Relaxed crystal structures

ZnPbAsP (I212121), relaxed in r2SCAN:
{"group": "I2_12_12_1", "cell": {"a": 5.815, "b": 5.852, "c": 11.864}, "sites": [["Zn", "4c", 0, 0.25, 0.1153], ["Pb", "4c", 0, 0.25, 0.6249], ["As", "4a", 0.7955, 0, 0.25], ["P", "4b", 0.25, 0.0299, 0]]}
